Relaxed structures: Pm-3m PbTiO3(100) on Fm-3m NaCl(100)

5 cells of PbTiO3(100) on 5 of NaCl(100), with [01-2] along [01-3]; the film is strained by −0.1% and −0.1% in the plane and +0.7% along its normal. The learned potential PET-MAD placed the film on the substrate, for up to three pairs of terminations. DFT then relaxed up to 6 Å on each side of the interface, with the rest of the substrate held and the rest of the film rigid, and the same atoms of each slab alone.

The interface (35 Cl, 35 Na, 75 O, 25 Pb and 25 Ti atoms), relaxed in r2SCAN+rVV10:
195
Lattice="3.9255 7.8509 0 -7.8509 3.9255 0 0 0 50.4" pbc="T T F"
Cl -1.96 1.96 6.58
Cl -5.885 5.886 6.58
Cl -1.96 5.886 6.58
Cl 1.966 5.886 6.58
Cl -1.96 9.811 6.58
Na -7.848 3.925 6.686
Na -3.922 3.925 6.686
Na 0.003 3.924 6.686
Na -3.922 7.85 6.686
Na 0.003 7.85 6.686
Na -1.952 1.968 9.393
Cl -7.848 3.925 9.425
Cl -3.923 3.925 9.425
Cl 0.002 3.925 9.425
Na -5.877 5.893 9.393
Na -1.952 5.893 9.393
Na 1.974 5.893 9.393
Cl -3.923 7.85 9.425
Cl 0.003 7.85 9.425
Na -1.952 9.819 9.393
Na 0 0 12.192
Cl -1.963 1.963 12.192
Na -3.926 3.925 12.192
Na 0 3.925 12.192
Cl -5.888 5.888 12.192
Cl -1.963 5.888 12.192
Cl 1.963 5.888 12.192
Na -3.925 7.851 12.192
Na 0 7.851 12.192
Cl -1.963 9.814 12.192
Cl 0 0 14.968
Na -1.963 1.963 14.968
Cl -3.926 3.925 14.968
Cl 0 3.925 14.968
Na -5.888 5.888 14.968
Na -1.963 5.888 14.968
Na 1.963 5.888 14.968
Cl -3.925 7.851 14.968
Cl 0 7.851 14.968
Na -1.963 9.814 14.968
Na 0 0 17.743
Cl -1.963 1.963 17.743
Na -3.926 3.925 17.743
Na 0 3.925 17.743
Cl -5.888 5.888 17.743
Cl -1.963 5.888 17.743
Cl 1.963 5.888 17.743
Na -3.925 7.851 17.743
Na 0 7.851 17.743
Cl -1.963 9.814 17.743
Cl 0.006 0.043 20.521
Na -1.99 1.93 20.538
Cl -3.868 3.931 20.539
Cl -0.005 3.94 20.512
Na -5.849 5.859 20.526
Na -1.996 5.933 20.533
Na 2.013 5.921 20.53
Cl 0.011 7.804 20.53
Cl -3.955 7.853 20.523
Na -1.951 9.817 20.48
Na 0.025 3.961 23.123
Cl -1.936 9.8 23.097
Cl -5.813 5.84 23.307
Cl -2.018 1.885 23.378
Na -3.894 3.832 23.42
Na -7.719 3.95 23.378
Cl -2.042 6.001 23.429
Cl 2.068 5.97 23.361
Na -0.059 7.827 23.382
Na -3.955 7.942 23.401
O -0.68 8.05 25.834
O -3.503 8.383 25.839
O -3.155 11.25 25.808
O -4.242 3.024 25.878
Ti -3.067 1.639 26.149
O -3.938 5.687 26.131
Ti -2.208 7.071 26.064
O 2.005 7.696 26.133
Ti -4.651 10.214 26.122
Ti -5.513 4.689 26.181
O 1.623 4.901 26.187
O -1.106 5.303 26.197
O -6.693 6.119 26.214
O -1.515 2.628 26.259
Ti 0.089 3.885 26.372
Pb -2.698 4.418 27.902
Pb 0.486 6.751 27.908
O -2.275 7.007 27.945
Pb -4.91 7.487 27.851
O -5.521 4.438 28.003
O 0.688 9.279 27.985
O -4.538 10.027 27.962
Pb -0.348 1.198 28.084
O 0.06 3.755 28.151
Pb -1.887 9.833 28.151
O 1.989 7.689 29.947
Ti -3.065 1.596 30.047
O -1.541 2.583 29.994
O -4.344 2.953 30.026
O 1.64 4.96 30.024
O -1.17 5.348 30.028
O -3.884 5.73 29.952
O -6.681 6.091 30.036
Ti -2.26 7.075 30.04
O -0.738 8.084 30.011
O -3.497 8.477 30.013
Ti -4.637 10.202 30.045
O -3.084 11.196 30.011
Ti 0.098 3.982 30.074
Ti -5.419 4.741 30.052
O 0.026 3.77 31.957
O -5.469 4.555 31.957
O -2.329 6.911 31.957
O 0.812 9.266 31.957
O -4.684 10.051 31.957
Pb -0.245 1.283 32.106
Pb -2.6 4.423 32.106
Pb 0.54 6.779 32.106
Pb -4.955 7.564 32.106
Pb -1.815 9.919 32.106
O -1.508 2.618 33.92
O -4.308 2.999 33.926
O 1.633 4.974 33.92
O -1.167 5.355 33.926
O -3.863 5.759 33.92
O -6.663 6.14 33.926
O 1.973 7.71 33.926
O -0.722 8.114 33.92
O -3.522 8.495 33.926
O -3.078 11.254 33.92
Ti -3.03 1.611 34.048
Ti 0.11 3.966 34.048
Ti -5.385 4.751 34.048
Ti -2.245 7.107 34.048
Ti -4.6 10.247 34.048
O 0.026 3.77 35.914
O -5.469 4.555 35.914
O -2.329 6.911 35.914
O 0.812 9.266 35.914
O -4.684 10.051 35.914
Pb -0.245 1.283 36.063
Pb -2.6 4.423 36.063
Pb 0.54 6.779 36.063
Pb -4.955 7.564 36.063
Pb -1.815 9.919 36.063
O -1.508 2.618 37.877
O -4.308 2.999 37.884
O 1.633 4.974 37.877
O -1.167 5.355 37.884
O -3.863 5.759 37.877
O -6.663 6.14 37.884
O 1.973 7.71 37.884
O -0.722 8.114 37.877
O -3.522 8.495 37.884
O -3.078 11.254 37.877
Ti -3.03 1.611 38.006
Ti 0.11 3.966 38.006
Ti -5.385 4.751 38.006
Ti -2.245 7.107 38.006
Ti -4.6 10.247 38.006
Pb -0.189 1.34 39.931
O 0.017 3.779 39.907
Pb -2.544 4.481 39.931
O -5.479 4.564 39.907
Pb 0.596 6.836 39.931
O -2.338 6.919 39.907
Pb -4.9 7.621 39.931
O 0.802 9.274 39.907
Pb -1.759 9.976 39.931
O -4.694 10.059 39.907
O -1.506 2.632 41.895
O -4.344 2.994 41.933
O 1.635 4.987 41.895
O -1.203 5.349 41.933
O -3.861 5.773 41.895
O -6.699 6.135 41.933
O 1.937 7.705 41.933
O -0.72 8.128 41.895
O -3.559 8.49 41.933
O -3.076 11.268 41.895
Ti -2.985 1.599 41.973
Ti 0.155 3.954 41.973
Ti -5.341 4.74 41.973
Ti -2.2 7.095 41.973
Ti -4.556 10.235 41.973
Pb 0.012 1.404 43.834
O -0.039 3.777 43.833
Pb -2.343 4.545 43.834
O -5.535 4.562 43.833
O -2.395 6.917 43.833
Pb 0.797 6.9 43.834
Pb -4.698 7.685 43.834
O 0.746 9.273 43.833
Pb -1.558 10.04 43.834
O -4.75 10.058 43.833

The strained slab of Pm-3m PbTiO3(100) alone (75 O, 25 Pb and 25 Ti atoms), relaxed in r2SCAN+rVV10:
125
Lattice="3.9255 7.8509 0 -7.8509 3.9255 0 0 0 32" pbc="T T F"
O -1.512 2.567 7.146
O -4.297 2.952 7.142
O 1.626 4.906 7.134
O -1.144 5.333 7.091
O 1.994 7.691 7.136
O -3.888 5.724 7.151
O -6.628 6.09 7.204
O -0.747 8.084 7.165
O -3.486 8.445 7.214
O -3.113 11.193 7.183
Ti -3.059 1.557 7.315
Ti 0.03 3.943 7.301
Ti -5.379 4.685 7.312
Ti -2.237 7.022 7.32
Ti -4.689 10.206 7.31
Pb -5.021 7.487 8.924
Pb -0.273 1.227 8.992
Pb -1.901 9.838 8.956
O 0.017 3.798 9.121
O -5.433 4.532 9.137
O -2.287 6.868 9.14
O 0.832 9.262 9.13
O -4.707 10.057 9.133
Pb 0.491 6.732 9.248
Pb -2.652 4.359 9.255
O -1.524 2.596 11.105
O -4.293 2.98 11.136
O 1.609 4.961 11.119
O -1.17 5.315 11.117
O -3.859 5.709 11.108
O -6.658 6.12 11.124
O 1.962 7.674 11.125
O -0.723 8.063 11.103
O -3.519 8.478 11.133
O -3.088 11.233 11.12
Ti -3.054 1.603 11.175
Ti 0.113 3.936 11.172
Ti -5.423 4.732 11.165
Ti -2.291 7.105 11.173
Ti -4.603 10.23 11.165
O 0.032 3.773 13.073
O -5.464 4.558 13.073
O -2.324 6.913 13.073
O 0.817 9.269 13.073
O -4.679 10.054 13.073
Pb -0.239 1.286 13.222
Pb -2.595 4.426 13.222
Pb 0.546 6.781 13.222
Pb -4.95 7.566 13.222
Pb -1.81 9.921 13.222
O -1.502 2.621 15.036
O -4.302 3.002 15.043
O 1.638 4.976 15.036
O -1.162 5.357 15.043
O -3.858 5.761 15.036
O -6.658 6.143 15.043
O 1.979 7.713 15.043
O -0.717 8.117 15.036
O -3.517 8.498 15.043
O -3.072 11.257 15.036
Ti -3.025 1.614 15.165
Ti 0.115 3.969 15.165
Ti -5.38 4.754 15.165
Ti -2.24 7.109 15.165
Ti -4.595 10.25 15.165
O 0.032 3.773 17.031
O -5.464 4.558 17.031
O -2.324 6.913 17.031
O 0.817 9.269 17.031
O -4.679 10.054 17.031
Pb -0.239 1.286 17.18
Pb -2.595 4.426 17.18
Pb 0.546 6.781 17.18
Pb -4.95 7.566 17.18
Pb -1.81 9.921 17.18
O -1.502 2.621 18.994
O -4.302 3.002 19
O 1.638 4.976 18.994
O -1.162 5.357 19
O -3.858 5.761 18.994
O -6.658 6.143 19
O 1.979 7.713 19
O -0.717 8.117 18.994
O -3.517 8.498 19
O -3.072 11.257 18.994
Ti -3.025 1.614 19.122
Ti 0.115 3.969 19.122
Ti -5.38 4.754 19.122
Ti -2.24 7.109 19.122
Ti -4.595 10.25 19.122
Pb -0.184 1.343 21.048
O 0.022 3.781 21.024
Pb -2.539 4.483 21.048
O -5.473 4.566 21.024
Pb 0.601 6.838 21.048
O -2.333 6.922 21.024
Pb -4.894 7.624 21.048
O 0.807 9.277 21.024
Pb -1.754 9.979 21.048
O -4.688 10.062 21.024
O -1.5 2.635 23.012
O -4.339 2.997 23.05
O 1.64 4.99 23.012
O -1.198 5.352 23.05
O -3.856 5.775 23.012
O -6.694 6.137 23.05
O 1.942 7.707 23.05
O -0.715 8.131 23.012
O -3.553 8.493 23.05
O -3.071 11.271 23.012
Ti -2.98 1.602 23.09
Ti 0.16 3.957 23.09
Ti -5.335 4.742 23.09
Ti -2.195 7.098 23.09
Ti -4.55 10.238 23.09
O -0.034 3.78 24.95
O -5.53 4.565 24.95
O -2.389 6.92 24.95
O 0.751 9.275 24.95
O -4.745 10.06 24.95
Pb 0.017 1.407 24.95
Pb -2.338 4.547 24.95
Pb 0.802 6.902 24.95
Pb -4.693 7.688 24.95
Pb -1.553 10.043 24.95

The interface (35 Cl, 35 Na, 75 O, 25 Pb and 25 Ti atoms), relaxed in r2SCAN+rVV10:
195
Lattice="3.9255 7.8509 0 -7.8509 3.9255 0 0 0 51.2" pbc="T T F"
Cl -1.96 1.96 6.83
Cl -5.885 5.886 6.83
Cl -1.96 5.886 6.83
Cl 1.966 5.886 6.83
Cl -1.96 9.811 6.83
Na -7.848 3.925 6.936
Na -3.922 3.925 6.936
Na 0.003 3.924 6.936
Na -3.922 7.85 6.936
Na 0.003 7.85 6.936
Na -1.952 1.968 9.644
Na -5.877 5.893 9.644
Na -1.952 5.893 9.644
Na 1.974 5.893 9.644
Na -1.952 9.819 9.644
Cl -7.848 3.925 9.675
Cl -3.923 3.925 9.675
Cl 0.002 3.925 9.675
Cl -3.923 7.85 9.675
Cl 0.003 7.85 9.675
Na 0 0 12.442
Cl -1.963 1.963 12.442
Na -3.926 3.925 12.442
Na 0 3.925 12.442
Cl -5.888 5.888 12.442
Cl -1.963 5.888 12.442
Cl 1.963 5.888 12.442
Na -3.925 7.851 12.442
Na 0 7.851 12.442
Cl -1.963 9.814 12.442
Cl 0 0 15.218
Na -1.963 1.963 15.218
Cl -3.926 3.925 15.218
Cl 0 3.925 15.218
Na -5.888 5.888 15.218
Na -1.963 5.888 15.218
Na 1.963 5.888 15.218
Cl -3.925 7.851 15.218
Cl 0 7.851 15.218
Na -1.963 9.814 15.218
Na 0 0 17.993
Cl -1.963 1.963 17.993
Na -3.926 3.925 17.993
Na 0 3.925 17.993
Cl -5.888 5.888 17.993
Cl -1.963 5.888 17.993
Cl 1.963 5.888 17.993
Na -3.925 7.851 17.993
Na 0 7.851 17.993
Cl -1.963 9.814 17.993
Na 1.959 5.893 20.729
Cl -0.022 0.013 20.765
Na -1.999 1.99 20.8
Cl -3.927 3.928 20.794
Cl 0.016 3.917 20.76
Na -5.859 5.861 20.785
Na -1.992 5.862 20.789
Cl -0.013 7.836 20.77
Cl -3.922 7.873 20.762
Na -1.939 9.848 20.794
Na -0.05 0.024 23.477
Na 0.024 3.897 23.46
Cl 1.96 5.89 23.531
Na -0.024 7.827 23.493
Na -3.909 7.892 23.471
Cl -1.987 1.985 23.607
Cl -5.878 5.869 23.583
Cl -1.989 5.884 23.58
Cl -1.957 9.84 23.593
Na -3.931 3.936 24.056
O -4.097 3.704 26.553
O 1.33 2.957 26.7
Pb -6.627 4.613 26.654
Pb 2.132 5.938 26.698
O -0.946 6.02 26.711
Pb -3.314 6.735 26.745
O 2.377 8.238 26.66
O -3.351 9.112 26.683
Pb -0.439 9.309 26.673
Pb -1.149 3.706 26.771
O -2.875 2.122 28.434
O -2.466 4.861 28.534
O -5.274 5.251 28.514
Ti 2.314 8.56 28.496
O -1.602 10.299 28.488
O -0.054 1.685 28.579
Ti 1.524 3.101 28.598
Ti -3.994 3.876 28.581
O 0.183 4.455 28.622
Ti -0.779 6.236 28.603
O 3.393 6.789 28.642
O 0.725 7.232 28.596
O -2.146 7.574 28.578
O -4.806 8.007 28.62
Ti -3.193 9.35 28.589
O -4.05 3.652 30.517
O 1.417 2.859 30.579
Pb -1.159 3.59 30.614
Pb -6.735 4.404 30.596
O -0.94 6.022 30.579
Pb 1.994 5.982 30.603
Pb -3.505 6.74 30.614
O 2.227 8.388 30.575
O -3.235 9.149 30.575
Pb -0.359 9.087 30.603
O -0.093 1.736 32.473
O -2.893 2.117 32.479
O 0.247 4.472 32.479
O -2.448 4.876 32.473
O -5.248 5.257 32.479
O 3.388 6.828 32.479
O 0.692 7.232 32.473
O -2.108 7.613 32.479
O -4.804 8.017 32.473
O -1.663 10.372 32.473
Ti 1.525 3.084 32.601
Ti -3.971 3.869 32.601
Ti -0.831 6.224 32.601
Ti 2.31 8.579 32.601
Ti -3.186 9.364 32.601
O 1.441 2.888 34.467
O -4.055 3.673 34.467
O -0.914 6.028 34.467
O 2.226 8.383 34.467
O -3.27 9.169 34.467
Pb -1.185 3.541 34.616
Pb -6.681 4.326 34.616
Pb 1.955 5.896 34.616
Pb -3.541 6.681 34.616
Pb -0.4 9.036 34.616
O -0.093 1.736 36.43
O -2.893 2.117 36.437
O 0.247 4.472 36.437
O -2.448 4.876 36.43
O -5.248 5.257 36.437
O 3.388 6.828 36.437
O 0.692 7.232 36.43
O -2.108 7.613 36.437
O -4.804 8.017 36.43
O -1.663 10.372 36.43
Ti 1.525 3.084 36.559
Ti -3.971 3.869 36.559
Ti -0.831 6.224 36.559
Ti 2.31 8.579 36.559
Ti -3.186 9.364 36.559
O 1.441 2.888 38.425
O -4.055 3.673 38.425
O -0.914 6.028 38.425
O 2.226 8.383 38.425
O -3.27 9.169 38.425
Pb -1.185 3.541 38.574
Pb -6.681 4.326 38.574
Pb 1.955 5.896 38.574
Pb -3.541 6.681 38.574
Pb -0.4 9.036 38.574
O -0.096 1.736 40.39
O -2.872 2.123 40.383
Ti 1.516 3.075 40.412
Ti -3.98 3.86 40.412
O 0.268 4.478 40.383
O -2.451 4.876 40.39
O -5.228 5.263 40.383
Ti -0.84 6.215 40.412
O 3.408 6.833 40.383
O 0.69 7.231 40.39
O -2.087 7.618 40.383
O -4.806 8.016 40.39
Ti 2.301 8.57 40.412
Ti -3.195 9.356 40.412
O -1.666 10.372 40.39
O -4.027 3.701 42.399
O -0.886 6.056 42.399
O -6.382 6.841 42.399
O 2.254 8.411 42.399
O -3.242 9.196 42.399
Pb -1.218 3.528 42.573
Pb -6.713 4.313 42.573
Pb 1.923 5.884 42.573
Pb -3.573 6.669 42.573
Pb -0.432 9.024 42.573
Ti 1.507 3.091 44.239
Ti -3.988 3.877 44.239
Ti -0.848 6.232 44.239
Ti 2.292 8.587 44.239
Ti -3.203 9.372 44.239
O -0.095 1.739 44.376
O -2.846 2.131 44.368
O 0.294 4.487 44.368
O -2.45 4.88 44.376
O -5.201 5.272 44.368
O 0.69 7.235 44.376
O -2.061 7.627 44.368
O -4.805 8.02 44.376
O -1.665 10.375 44.376
O -4.416 10.767 44.368

The strained slab of Pm-3m PbTiO3(100) alone (75 O, 25 Pb and 25 Ti atoms), relaxed in r2SCAN+rVV10:
125
Lattice="3.9255 7.8509 0 -7.8509 3.9255 0 0 0 30.72" pbc="T T F"
O 1.392 2.876 6.508
O -4.058 3.655 6.507
Pb -1.128 3.745 6.544
Pb -6.65 4.543 6.545
O -0.962 6.014 6.507
Pb 2.059 6.09 6.542
Pb -3.448 6.875 6.542
O 2.257 8.358 6.507
O -3.281 9.152 6.508
Pb -0.346 9.25 6.548
O -0.054 1.684 8.407
O -2.914 2.091 8.387
Ti 1.523 3.095 8.402
Ti -3.976 3.882 8.398
O 0.21 4.448 8.394
O -2.419 4.833 8.403
O -5.278 5.236 8.386
Ti -0.825 6.231 8.403
O 3.364 6.795 8.402
O 0.727 7.189 8.378
O -2.141 7.583 8.397
O -4.776 7.977 8.387
Ti 2.308 8.586 8.402
Ti -3.182 9.368 8.41
O -1.621 10.319 8.389
O 1.437 2.875 10.401
Pb -1.171 3.616 10.439
O -4.059 3.656 10.401
Pb -6.666 4.404 10.441
O -0.917 6.016 10.401
Pb 1.973 5.968 10.444
Pb -3.521 6.75 10.442
O 2.221 8.365 10.402
Pb -0.38 9.112 10.443
O -3.271 9.152 10.401
O -0.094 1.737 12.307
O -2.894 2.118 12.313
O 0.246 4.473 12.313
O -2.449 4.877 12.307
O -5.249 5.258 12.313
O 3.387 6.828 12.313
O 0.691 7.233 12.307
O -2.109 7.614 12.313
O -4.805 8.018 12.307
O -1.664 10.373 12.307
Ti 1.524 3.085 12.435
Ti -3.972 3.87 12.435
Ti -0.832 6.225 12.435
Ti 2.309 8.58 12.435
Ti -3.187 9.365 12.435
O 1.44 2.889 14.301
O -4.056 3.674 14.301
O -0.916 6.029 14.301
O 2.225 8.384 14.301
O -3.271 9.169 14.301
Pb -1.187 3.542 14.45
Pb -6.682 4.327 14.45
Pb 1.954 5.897 14.45
Pb -3.542 6.682 14.45
Pb -0.401 9.037 14.45
O -0.094 1.737 16.264
O -2.894 2.118 16.271
O 0.246 4.473 16.271
O -2.449 4.877 16.264
O -5.249 5.258 16.271
O 3.387 6.828 16.271
O 0.691 7.233 16.264
O -2.109 7.614 16.271
O -4.805 8.018 16.264
O -1.664 10.373 16.264
Ti 1.524 3.085 16.392
Ti -3.972 3.87 16.392
Ti -0.832 6.225 16.392
Ti 2.309 8.58 16.392
Ti -3.187 9.365 16.392
O 1.44 2.889 18.259
O -4.056 3.674 18.259
O -0.916 6.029 18.259
O 2.225 8.384 18.259
O -3.271 9.169 18.259
Pb -1.187 3.542 18.408
Pb -6.682 4.327 18.408
Pb 1.954 5.897 18.408
Pb -3.542 6.682 18.408
Pb -0.401 9.037 18.408
O -0.097 1.737 20.224
O -2.874 2.123 20.217
Ti 1.515 3.076 20.246
Ti -3.981 3.861 20.246
O 0.267 4.479 20.217
O -2.452 4.877 20.224
O -5.229 5.264 20.217
Ti -0.841 6.216 20.246
O 3.407 6.834 20.217
O 0.689 7.232 20.224
O -2.088 7.619 20.217
O -4.807 8.017 20.224
Ti 2.3 8.571 20.246
Ti -3.196 9.357 20.246
O -1.667 10.373 20.224
O -4.028 3.701 22.233
O -0.887 6.057 22.233
O -6.383 6.842 22.233
O 2.253 8.412 22.233
O -3.243 9.197 22.233
Pb -1.219 3.529 22.407
Pb -6.714 4.314 22.407
Pb 1.922 5.884 22.407
Pb -3.574 6.669 22.407
Pb -0.434 9.025 22.407
Ti 1.506 3.092 24.073
Ti -3.99 3.877 24.073
Ti -0.849 6.233 24.073
Ti 2.291 8.588 24.073
Ti -3.204 9.373 24.073
O -0.096 1.74 24.21
O -2.847 2.132 24.202
O 0.293 4.487 24.202
O -2.451 4.881 24.21
O -5.203 5.273 24.202
O 0.689 7.236 24.21
O -2.062 7.628 24.202
O -4.806 8.021 24.21
O -1.666 10.376 24.21
O -4.417 10.768 24.202
